Relaxed structures from a DFT study of an O vacancy near the interface of amorphous Al2O3 on β-Ga2O3(-201)

They can include metastable forms and reference structures, such as a clean host or a free molecule. Learned potentials proposed many of the starting structures, and made any amorphous part.

A periodic cell (Al48Ga60O161, charge +1, net moment 1 μB), relaxed in r2SCAN:
269
Lattice="10.5862 0 0 0.3246 10.5813 0 0 0 25.3893" pbc="T T T"
Al 0.425 9.931 0.041
Ga 5.929 8.7 0.19
Ga 7.732 0.194 0.344
Ga 3.628 6.678 0.268
Ga 1.616 4.265 0.39
Ga 9.907 2.11 0.463
O 10.63 5.236 0.681
O 3.298 4.881 0.815
O 5.403 6.96 0.78
O 1.009 2.649 1.03
O 7.582 9.122 1.028
O 4.787 10.023 1.088
O 9.543 0.432 1.179
O 3.928 2.003 1.207
O 8.682 3.351 1.227
O 6.198 4.096 1.227
O 8.257 6.198 1.162
O 6.641 1.444 1.304
O 2.57 7.759 1.284
O 10.475 8.509 1.285
O 1.827 10.463 1.312
Ga 4.315 3.807 2.095
Ga 6.425 5.925 2.061
Ga 2.086 1.639 2.245
Ga 8.66 8.066 2.18
Ga 3.23 9.339 2.157
Ga 9.381 4.986 2.347
Ga 5.087 0.826 2.45
Ga 1.041 7.357 2.366
Ga 7.212 2.913 2.566
Ga 10.827 10.17 2.664
O 2.742 3.244 3.147
O 4.905 5.346 3.136
O 9.907 6.733 3.192
O 7.105 7.394 3.173
O 3.317 0.43 3.281
O 7.714 4.635 3.341
O 5.475 2.55 3.369
O 10.508 3.946 3.443
O 2.051 6.061 3.376
O 4.275 8.221 3.397
O 1.48 8.91 3.443
O 0.611 1.141 3.467
O 9.256 9.462 3.453
O 6.451 10.271 3.53
O 8.345 1.775 3.569
Ga 3.759 6.532 3.975
Ga 5.968 8.557 4.048
Ga 1.625 4.392 4.053
Ga 7.793 0.118 4.169
Ga 10.001 2.324 4.168
Ga 9.739 6.898 5.104
Ga 3.186 0.544 5.162
Ga 5.368 2.662 5.238
Ga 7.569 4.785 5.2
Ga 1.373 8.98 5.304
O 4.887 0.965 5.728
O 7.082 3.091 5.737
O 9.28 5.216 5.7
O 0.844 7.283 5.707
O 3.074 9.448 5.747
O 4.207 3.862 5.946
O 1.471 4.502 5.916
O 6.403 5.97 5.934
O 3.648 6.625 5.869
O 8.598 8.07 5.936
O 5.847 8.721 5.919
O 7.679 0.279 6.004
O 2.045 1.733 5.959
O 9.863 2.421 6.002
O 10.774 10.197 5.982
Ga 4.845 5.396 6.944
Ga 0.492 1.156 6.997
Ga 8.094 2.043 7.028
Ga 2.664 3.269 6.972
Ga 10.278 4.164 6.996
Ga 1.885 6.246 6.955
Ga 7.049 7.493 6.955
Ga 4.092 8.366 6.96
Ga 9.219 9.602 6.991
Ga 6.245 10.492 6.991
O 2.508 7.797 7.948
O 9.309 0.793 8.011
O 6.535 1.458 8.014
O 0.91 2.914 7.998
O 8.723 3.588 8.019
O 3.089 5.031 7.985
O 0.342 5.675 8.005
O 5.268 7.123 7.978
O 7.454 9.235 7.994
O 4.709 9.898 8.001
O 1.529 0.077 8.222
O 3.707 2.204 8.212
O 5.88 4.33 8.215
O 8.073 6.433 8.215
O 10.258 8.534 8.22
Ga 3.228 0.518 8.764
Ga 5.388 2.657 8.796
Ga 7.564 4.771 8.808
Ga 9.767 6.858 8.794
Ga 1.369 8.972 8.778
Ga 5.168 7.235 9.843
Ga 9.188 0.902 9.865
Ga 0.783 3.035 9.856
Ga 2.971 5.138 9.853
Ga 7.342 9.348 9.854
O 0.296 1.353 10.428
O 2.481 3.46 10.426
O 4.66 5.573 10.45
O 6.852 7.674 10.441
O 9.028 9.801 10.431
O 3.113 0.632 10.632
O 8.03 2.1 10.644
O 10.208 4.225 10.641
O 3.996 8.419 10.617
O 1.244 9.082 10.64
O 6.182 10.555 10.622
O 5.284 2.765 10.666
O 7.462 4.884 10.681
O 1.816 6.323 10.662
O 9.653 6.974 10.667
Ga 1.344 0.264 11.627
Ga 6.472 1.514 11.64
Ga 2.449 7.85 11.648
Ga 4.63 9.965 11.608
Ga 3.524 2.395 11.668
Ga 8.658 3.644 11.654
Ga 5.687 4.513 11.71
Ga 0.252 5.748 11.679
Ga 7.885 6.609 11.714
Ga 10.076 8.721 11.662
O 10.699 10.268 12.647
O 4.727 1.157 12.724
O 1.986 1.779 12.664
O 6.922 3.281 12.746
O 4.125 3.932 12.695
O 6.321 6.042 12.721
O 8.523 8.151 12.677
O 2.869 9.589 12.659
O 9.107 5.383 12.798
O 0.674 7.509 12.773
O 5.65 8.902 12.847
O 7.499 0.444 12.858
O 9.69 2.579 12.86
O 1.281 4.668 12.87
O 3.441 6.826 12.961
Ga 9.206 0.889 13.341
Ga 0.813 2.982 13.376
Ga 5.147 7.245 13.446
Ga 7.348 9.335 13.376
Ga 2.953 5.127 13.461
Al 2.784 9.695 14.416
Al 4.659 1.196 14.515
Al 6.871 3.355 14.527
Al 9.139 5.444 14.615
Al 0.551 7.605 14.57
O 6.288 1.743 15.034
O 4.429 10.142 14.968
O 0.186 5.947 15.136
O 2.16 8.191 15.133
O 1.277 0.176 15.163
O 9.064 0.982 15.195
O 0.728 2.848 15.211
O 8.518 3.823 15.156
O 5.66 4.506 15.223
O 7.249 9.463 15.231
O 2.856 4.998 15.282
O 8.015 6.637 15.33
O 5.331 7.339 15.303
O 3.518 2.283 15.385
O 9.987 8.723 15.373
Al 6.43 6.043 15.915
Al 1.848 1.656 15.982
Al 7.299 0.6 16.077
Al 4.063 3.88 16.102
Al 5.575 9.002 16.131
Al 9.671 2.669 16.202
Al 10.478 10.31 16.161
Al 8.461 8.272 16.394
Al 1.375 5.157 16.463
Al 2.345 8.265 16.916
O 5.644 0.087 17.077
O 0.093 1.315 17.128
O 7.952 2.106 17.225
O 10.519 4.129 17.174
O 3.953 8.964 17.238
O 8.744 10.139 17.19
O 6.753 8.063 17.322
O 6.919 5.238 17.418
O 1.516 6.773 17.36
O 2.58 0.986 17.534
O 2.721 4.26 17.524
O 1.032 9.374 17.487
O 5.126 3.467 17.641
O 9.312 7.193 17.68
Al 4.043 0.045 17.816
Al 6.968 3.41 18.083
Al 1.054 0.371 18.292
Al 8.216 5.954 18.358
Al 0.31 7.475 18.63
Al 7.829 0.663 18.715
Al 3.933 4.117 18.749
Al 10.248 4.122 18.898
O 8.481 4.251 18.98
Al 6.656 8.332 19.082
O 6.546 2.02 19.298
O 10.709 5.781 19.497
O 4.264 0.264 19.594
O 7.547 9.741 19.644
O 7.521 6.871 19.702
O 2.201 7.831 19.744
O 9.178 0.773 19.812
O 0.535 2.902 19.829
O 4.474 5.436 19.821
O 4.966 8.236 19.751
O 10.325 8.612 19.921
O 1.194 0.159 19.968
O 3.627 2.918 20.044
Al 5.042 1.741 20.149
Al 3.699 7.04 20.182
Al 1.994 3.108 20.808
Al 4.326 9.578 20.789
Al 9.062 9.743 20.823
Al 10.556 1.332 20.87
Al 1.243 9.083 20.89
Al 0.36 5.902 21.231
Al 8.063 6.705 21.361
Al 5.277 5.361 21.532
O 1.721 4.746 21.57
O 9.245 5.375 21.73
O 2.888 9.442 21.843
O 5.252 1.502 21.907
O 1.574 1.882 21.947
O 6.678 3.907 21.868
O 4.143 6.808 21.915
O 8.639 8.237 21.92
O 10.565 10.363 21.902
O 0.863 7.382 22.028
O 5.537 9.373 22.049
O 6.521 6.457 22.132
O 7.788 0.167 22.241
O 9.418 2.386 22.181
Al 8.446 3.863 22.413
O 4.252 4.282 22.577
Al 6.149 0.118 22.704
Al 5.461 3.02 22.792
Al 5.491 7.767 22.896
Al 2.66 4.864 23.095
Al 9.231 0.788 23.195
Al 3.091 9.511 23.634
Al 1.742 1.785 23.683
Al 8.607 8.378 23.68
Al 0.922 7.396 23.772
O 6.905 8.082 24.033
O 3.132 0.669 24.113
O 2.006 3.513 24.067
O 8.23 4.384 24.18
O 2.208 6.2 24.178
O 9.759 7.043 24.179
O 4.28 8.289 24.217
O 0.238 1.077 24.338
O 1.494 8.993 24.27
O 5.65 2.608 24.438
O 9.383 9.808 24.37
O 5.929 0.046 24.462
O 8.302 1.738 24.635
Al 9.143 5.649 25.109
Al 4.634 1.106 25.186
Al 7.199 3.15 25.315

A periodic cell (Al48Ga60O161, charge +1, net moment 1 μB), relaxed in r2SCAN:
269
Lattice="10.5862 0 0 0.3246 10.5813 0 0 0 25.3893" pbc="T T T"
Al 0.455 9.879 0.052
Ga 3.625 6.629 0.25
Ga 5.917 8.638 0.165
Ga 7.727 0.143 0.341
Ga 9.909 2.041 0.497
Ga 1.629 4.205 0.465
O 3.311 4.828 0.845
O 10.696 5.253 0.803
O 5.401 6.89 0.779
O 7.584 9.061 1.012
O 0.991 2.601 1.095
O 9.547 0.363 1.203
O 3.972 1.954 1.168
O 6.231 4.061 1.235
O 8.287 6.177 1.206
O 4.799 9.861 1.175
O 6.659 1.395 1.317
O 8.712 3.305 1.281
O 2.572 7.678 1.313
O 10.487 8.45 1.312
O 1.84 10.402 1.34
Ga 4.337 3.745 2.102
Ga 6.419 5.883 2.065
Ga 8.652 8.019 2.182
Ga 3.247 9.258 2.163
Ga 2.08 1.559 2.262
Ga 5.094 0.737 2.378
Ga 9.382 4.933 2.398
Ga 1.04 7.285 2.379
Ga 7.218 2.859 2.563
Ga 10.827 10.096 2.674
O 2.747 3.181 3.144
O 4.911 5.287 3.156
O 9.913 6.684 3.229
O 7.095 7.351 3.182
O 3.323 0.393 3.279
O 5.474 2.5 3.354
O 7.715 4.59 3.363
O 2.052 5.994 3.397
O 4.262 8.159 3.443
O 0.608 1.069 3.491
O 10.513 3.889 3.482
O 1.477 8.845 3.461
O 9.246 9.406 3.466
O 6.446 10.231 3.539
O 8.343 1.727 3.586
Ga 3.759 6.469 3.986
Ga 5.961 8.52 4.046
Ga 1.636 4.324 4.064
Ga 7.787 0.07 4.171
Ga 10.001 2.26 4.178
Ga 9.747 6.87 5.125
Ga 3.194 0.52 5.156
Ga 5.368 2.633 5.219
Ga 7.569 4.754 5.215
Ga 1.38 8.952 5.316
O 4.89 0.941 5.728
O 7.079 3.06 5.736
O 9.28 5.188 5.709
O 0.852 7.256 5.72
O 3.079 9.428 5.75
O 4.212 3.835 5.939
O 1.481 4.47 5.919
O 6.407 5.947 5.938
O 3.651 6.589 5.874
O 8.604 8.044 5.943
O 5.853 8.694 5.92
O 7.684 0.249 6.005
O 2.051 1.71 5.953
O 9.867 2.391 6.007
O 10.778 10.171 5.987
Ga 0.499 1.134 7.004
Ga 8.097 2.02 7.027
Ga 2.673 3.243 6.978
Ga 10.284 4.139 6.999
Ga 4.849 5.37 6.951
Ga 1.895 6.221 6.961
Ga 7.051 7.474 6.964
Ga 4.1 8.347 6.96
Ga 9.222 9.581 7.001
Ga 6.25 10.472 6.99
O 2.514 7.78 7.943
O 9.313 0.776 8.011
O 6.539 1.438 8.009
O 0.916 2.896 7.996
O 8.722 3.57 8.01
O 3.096 5.012 7.985
O 0.346 5.655 8
O 5.272 7.108 7.978
O 7.46 9.218 7.994
O 4.715 9.88 7.996
O 1.543 0.054 8.211
O 3.72 2.18 8.201
O 5.891 4.307 8.204
O 8.086 6.41 8.207
O 10.273 8.511 8.21
Ga 3.237 0.499 8.77
Ga 5.396 2.639 8.798
Ga 7.569 4.755 8.812
Ga 9.775 6.841 8.798
Ga 1.378 8.956 8.783
Ga 5.168 7.249 9.849
Ga 9.191 0.91 9.87
Ga 0.786 3.043 9.861
Ga 2.975 5.148 9.859
Ga 7.344 9.36 9.861
O 0.306 1.353 10.405
O 2.489 3.464 10.403
O 4.669 5.58 10.429
O 6.861 7.678 10.42
O 9.038 9.803 10.412
O 3.117 0.639 10.625
O 8.031 2.116 10.625
O 10.208 4.242 10.62
O 1.819 6.342 10.648
O 3.998 8.441 10.604
O 1.25 9.091 10.634
O 6.182 10.573 10.604
O 5.288 2.772 10.655
O 7.465 4.893 10.673
O 9.661 6.988 10.659
Ga 1.349 0.281 11.63
Ga 6.476 1.529 11.643
Ga 4.637 9.983 11.618
Ga 3.528 2.41 11.665
Ga 8.662 3.659 11.655
Ga 5.693 4.529 11.71
Ga 0.254 5.766 11.679
Ga 7.886 6.629 11.713
Ga 2.451 7.871 11.655
Ga 10.08 8.736 11.665
O 1.982 1.808 12.643
O 10.701 10.287 12.631
O 4.731 1.173 12.711
O 6.926 3.298 12.732
O 4.123 3.956 12.668
O 6.318 6.067 12.707
O 8.523 8.174 12.664
O 2.873 9.612 12.659
O 7.515 0.452 12.833
O 9.708 2.585 12.83
O 1.293 4.682 12.846
O 9.113 5.413 12.773
O 0.68 7.535 12.774
O 5.674 8.914 12.826
O 3.457 6.847 12.938
Ga 9.213 0.906 13.347
Ga 0.817 3.005 13.389
Ga 7.36 9.355 13.404
Ga 2.96 5.154 13.451
Ga 5.152 7.274 13.459
Al 2.789 9.74 14.425
Al 4.665 1.217 14.513
Al 6.88 3.385 14.526
Al 9.136 5.493 14.598
Al 0.557 7.647 14.585
O 4.445 10.159 14.939
O 6.294 1.767 15.002
O 1.29 0.244 15.149
O 8.534 3.872 15.087
O 0.186 5.982 15.114
O 2.163 8.24 15.141
O 9.077 0.996 15.185
O 0.732 2.917 15.218
O 5.661 4.532 15.207
O 7.261 9.498 15.246
O 2.875 5.058 15.261
O 8.011 6.68 15.315
O 5.33 7.378 15.306
O 3.522 2.315 15.354
O 9.985 8.762 15.386
Al 6.428 6.072 15.909
Al 1.854 1.719 16.002
Al 7.305 0.671 16.1
Al 4.056 3.906 16.09
Al 9.642 2.732 16.212
Al 5.56 9.058 16.151
Al 10.492 10.36 16.166
Al 1.356 5.173 16.439
Al 8.456 8.306 16.411
Al 2.344 8.316 16.937
O 5.645 0.133 17.06
O 0.105 1.373 17.125
O 7.977 2.238 17.108
O 10.473 4.185 17.177
O 8.73 10.204 17.221
O 1.513 6.799 17.346
O 6.745 8.096 17.33
O 3.948 9.048 17.253
O 2.64 4.189 17.428
O 6.924 5.257 17.392
O 2.601 1.036 17.539
O 1.031 9.443 17.463
O 5.086 3.53 17.669
O 9.304 7.219 17.704
Al 4.087 0.141 17.899
Al 6.966 3.426 18.09
Al 1.079 0.423 18.278
Al 8.194 5.974 18.357
Al 3.802 4.148 18.714
Al 0.325 7.475 18.666
Al 7.807 0.598 18.779
Al 10.218 4.14 18.906
O 8.462 4.288 18.997
Al 6.624 8.326 19.094
O 6.611 1.942 19.182
O 10.722 5.783 19.529
O 4.349 0.458 19.653
O 4.162 5.593 19.663
O 7.451 6.845 19.711
O 2.102 7.939 19.659
O 4.924 8.377 19.722
O 7.547 9.688 19.687
O 9.147 0.737 19.88
O 0.458 2.912 19.867
O 10.298 8.617 19.933
O 1.174 0.195 19.955
O 3.478 2.968 19.995
Al 3.612 7.212 20.109
Al 5.165 2.064 20.229
Al 1.934 3.107 20.821
Al 4.403 9.745 20.808
Al 9.052 9.664 20.841
Al 10.546 1.304 20.881
O 5.798 3.759 20.922
Al 1.232 9.133 20.868
Al 5.015 5.339 21.328
Al 0.343 5.878 21.267
Al 7.971 6.562 21.37
O 1.665 4.705 21.666
O 9.239 5.292 21.773
O 4.1 6.891 21.807
O 2.921 9.481 21.811
O 8.605 8.098 21.911
O 10.603 10.292 21.921
O 5.325 1.498 21.968
O 1.583 1.856 21.959
O 0.889 7.362 22.024
O 6.417 6.233 22.109
O 5.558 9.352 22.087
O 7.833 0.05 22.304
O 9.534 2.281 22.256
Al 5.619 3.15 22.649
Al 8.628 3.753 22.579
Al 6.175 0.113 22.719
O 4.273 4.391 22.75
Al 5.478 7.68 22.838
Al 9.287 0.686 23.222
Al 2.637 4.794 23.169
Al 3.142 9.493 23.604
Al 1.745 1.739 23.682
Al 8.607 8.325 23.656
Al 0.968 7.389 23.758
O 6.901 8.006 24.008
O 3.169 0.663 24.103
O 1.951 3.46 24.137
O 2.212 6.17 24.221
O 9.815 7.031 24.204
O 4.289 8.222 24.209
O 8.4 4.37 24.289
O 1.55 8.971 24.28
O 0.272 1.002 24.385
O 5.716 2.678 24.368
O 9.408 9.738 24.391
O 5.934 0.049 24.494
O 8.344 1.702 24.668
Al 4.69 1.262 25.044
Al 9.242 5.68 25.186
Al 7.249 3.155 25.294

A periodic cell (Al48Ga60O161), relaxed in r2SCAN:
269
Lattice="10.5862 0 0 0.3246 10.5813 0 0 0 25.3893" pbc="T T T"
Al 0.459 9.878 0.042
Ga 3.642 6.612 0.238
Ga 5.92 8.632 0.153
Ga 7.723 0.144 0.346
Ga 9.91 2.045 0.497
Ga 1.653 4.202 0.455
O 5.416 6.874 0.77
O 3.334 4.813 0.855
O 0.18 5.306 0.858
O 7.589 9.05 1.007
O 1 2.605 1.094
O 9.559 0.36 1.208
O 3.974 1.926 1.164
O 6.262 4.053 1.213
O 8.32 6.182 1.214
O 4.802 9.796 1.214
O 8.749 3.303 1.321
O 2.578 7.646 1.312
O 10.491 8.444 1.317
O 1.848 10.386 1.338
O 6.666 1.331 1.381
Ga 4.351 3.72 2.1
Ga 6.433 5.865 2.057
Ga 2.09 1.541 2.246
Ga 8.653 8.008 2.175
Ga 3.241 9.225 2.168
Ga 1.035 7.24 2.35
Ga 5.098 0.695 2.355
Ga 9.386 4.91 2.408
Ga 7.229 2.833 2.52
Ga 10.831 10.074 2.663
O 2.756 3.158 3.151
O 4.923 5.269 3.156
O 9.917 6.669 3.241
O 7.096 7.336 3.184
O 3.324 0.377 3.28
O 5.477 2.499 3.344
O 7.71 4.581 3.362
O 2.053 5.976 3.41
O 0.615 1.048 3.491
O 10.516 3.877 3.507
O 4.253 8.137 3.466
O 1.479 8.816 3.452
O 9.247 9.393 3.469
O 8.337 1.724 3.608
O 6.432 10.216 3.57
Ga 3.762 6.442 3.983
Ga 5.958 8.5 4.045
Ga 1.644 4.302 4.063
Ga 7.783 0.061 4.161
Ga 10.005 2.238 4.172
Ga 3.196 0.513 5.146
Ga 9.75 6.86 5.123
Ga 5.37 2.628 5.198
Ga 7.567 4.744 5.205
Ga 1.383 8.941 5.3
O 4.885 0.944 5.738
O 9.274 5.184 5.721
O 0.85 7.252 5.734
O 7.071 3.058 5.75
O 3.075 9.426 5.758
O 4.216 3.825 5.943
O 1.484 4.46 5.924
O 6.41 5.936 5.945
O 3.651 6.576 5.88
O 5.851 8.682 5.925
O 7.685 0.239 6.004
O 2.054 1.7 5.958
O 9.87 2.379 6.007
O 8.607 8.032 5.95
O 10.784 10.158 5.99
Ga 0.5 1.124 7.001
Ga 8.098 2.01 7.02
Ga 2.675 3.234 6.978
Ga 10.285 4.129 6.994
Ga 4.851 5.361 6.951
Ga 1.898 6.212 6.959
Ga 7.052 7.465 6.965
Ga 4.1 8.338 6.956
Ga 9.223 9.573 6.997
Ga 6.251 10.465 6.983
O 9.313 0.768 8.01
O 6.543 1.427 8.015
O 0.916 2.889 7.998
O 8.726 3.559 8.015
O 3.097 5.005 7.99
O 0.348 5.645 8.005
O 5.272 7.101 7.982
O 2.518 7.771 7.951
O 7.459 9.212 7.995
O 4.717 9.873 7.999
O 1.542 0.049 8.217
O 3.719 2.176 8.209
O 5.89 4.302 8.212
O 8.085 6.405 8.215
O 10.271 8.507 8.216
Ga 3.238 0.492 8.769
Ga 5.399 2.63 8.796
Ga 7.572 4.746 8.81
Ga 9.776 6.834 8.796
Ga 1.378 8.949 8.782
Ga 5.163 7.252 9.849
Ga 9.185 0.913 9.867
Ga 0.78 3.045 9.859
Ga 2.97 5.151 9.86
Ga 7.338 9.364 9.858
O 0.3 1.357 10.405
O 2.482 3.468 10.404
O 4.663 5.583 10.433
O 6.855 7.683 10.421
O 9.032 9.807 10.413
O 3.112 0.64 10.626
O 8.026 2.119 10.626
O 10.203 4.245 10.622
O 3.994 8.444 10.609
O 1.246 9.093 10.635
O 6.176 10.576 10.606
O 5.285 2.773 10.655
O 7.461 4.895 10.673
O 1.815 6.346 10.652
O 9.658 6.992 10.659
Ga 1.343 0.285 11.63
Ga 6.471 1.532 11.647
Ga 4.632 9.988 11.624
Ga 3.523 2.414 11.663
Ga 8.656 3.662 11.658
Ga 5.689 4.533 11.71
Ga 0.248 5.771 11.682
Ga 7.88 6.635 11.711
Ga 2.445 7.877 11.661
Ga 10.074 8.741 11.666
O 1.974 1.815 12.639
O 10.694 10.293 12.629
O 4.723 1.177 12.711
O 6.921 3.304 12.734
O 4.117 3.961 12.665
O 6.312 6.073 12.704
O 8.517 8.18 12.664
O 2.865 9.617 12.663
O 7.512 0.453 12.831
O 9.704 2.587 12.827
O 1.288 4.686 12.844
O 9.109 5.423 12.77
O 0.675 7.543 12.78
O 5.673 8.918 12.828
O 3.453 6.853 12.94
Ga 9.208 0.91 13.353
Ga 0.811 3.01 13.391
Ga 7.356 9.36 13.416
Ga 2.956 5.159 13.453
Ga 5.148 7.279 13.465
Al 2.777 9.752 14.432
Al 4.655 1.225 14.516
Al 6.875 3.395 14.534
Al 9.128 5.51 14.596
Al 0.549 7.661 14.596
O 4.436 10.165 14.933
O 6.284 1.774 14.993
O 1.279 0.267 15.138
O 8.533 3.89 15.071
O 10.764 5.994 15.111
O 9.068 1.002 15.187
O 0.723 2.937 15.218
O 5.654 4.545 15.201
O 2.151 8.256 15.152
O 3.511 2.326 15.346
O 2.87 5.071 15.259
O 8 6.693 15.314
O 5.323 7.388 15.309
O 7.253 9.507 15.253
O 9.973 8.776 15.393
Al 6.419 6.08 15.915
Al 1.841 1.737 16.005
Al 7.29 0.699 16.118
Al 4.046 3.914 16.098
Al 9.625 2.758 16.218
Al 5.55 9.07 16.159
Al 10.483 10.377 16.173
Al 1.349 5.182 16.446
Al 8.445 8.317 16.424
O 5.624 0.149 17.047
Al 2.327 8.333 16.958
O 0.093 1.398 17.123
O 7.957 2.284 17.071
O 10.464 4.201 17.181
O 8.711 10.226 17.235
O 1.495 6.811 17.345
O 6.735 8.111 17.337
O 3.937 9.062 17.253
O 2.632 4.192 17.419
O 6.909 5.27 17.395
O 2.589 1.049 17.534
O 1.022 9.478 17.451
O 5.071 3.536 17.659
O 9.297 7.219 17.704
Al 4.075 0.156 17.904
Al 6.947 3.427 18.113
Al 1.065 0.45 18.285
Al 8.187 5.971 18.358
Al 3.792 4.152 18.721
Al 0.317 7.46 18.689
Al 7.787 0.568 18.816
Al 10.209 4.143 18.915
O 8.455 4.287 18.988
Al 6.611 8.311 19.109
O 6.6 1.914 19.156
O 10.726 5.778 19.542
O 4.102 5.625 19.633
O 2.087 7.972 19.628
O 4.338 0.468 19.651
O 7.456 6.841 19.709
O 4.912 8.384 19.726
O 7.535 9.667 19.709
O 9.131 0.726 19.898
O 0.438 2.91 19.87
O 10.288 8.619 19.93
O 1.155 0.208 19.956
O 3.427 2.947 19.958
Al 3.581 7.232 20.111
Al 5.15 2.095 20.224
O 5.734 3.797 20.747
Al 1.919 3.1 20.822
Al 4.4 9.759 20.808
Al 10.523 1.314 20.904
Al 1.221 9.148 20.862
Al 9.049 9.645 20.864
Al 4.998 5.343 21.289
Al 0.326 5.843 21.295
Al 7.976 6.536 21.374
O 1.677 4.692 21.676
O 9.231 5.277 21.775
O 4.074 6.9 21.799
O 2.914 9.483 21.801
O 5.384 1.543 21.944
O 8.616 8.077 21.911
O 10.603 10.273 21.928
O 1.58 1.845 21.956
O 0.902 7.344 22.009
O 6.392 6.269 22.065
O 5.544 9.379 22.096
O 7.835 0.016 22.327
O 9.544 2.263 22.267
Al 5.869 3.212 22.596
Al 8.499 3.705 22.581
Al 6.173 0.145 22.718
O 4.342 4.389 22.715
Al 5.475 7.687 22.82
Al 9.287 0.693 23.226
Al 2.706 4.776 23.15
Al 3.154 9.497 23.596
Al 1.746 1.742 23.675
Al 1.002 7.383 23.74
Al 8.616 8.332 23.651
O 6.906 8.009 23.997
O 3.166 0.664 24.092
O 1.999 3.454 24.137
O 2.247 6.154 24.21
O 9.854 7.056 24.213
O 4.296 8.221 24.204
O 8.534 4.378 24.343
O 1.565 8.967 24.276
O 0.28 1 24.392
O 5.692 2.695 24.373
O 9.414 9.742 24.4
O 5.915 0.061 24.501
O 8.34 1.706 24.695
Al 4.684 1.324 24.99
Al 7.262 3.229 25.184
Al 9.316 5.705 25.208
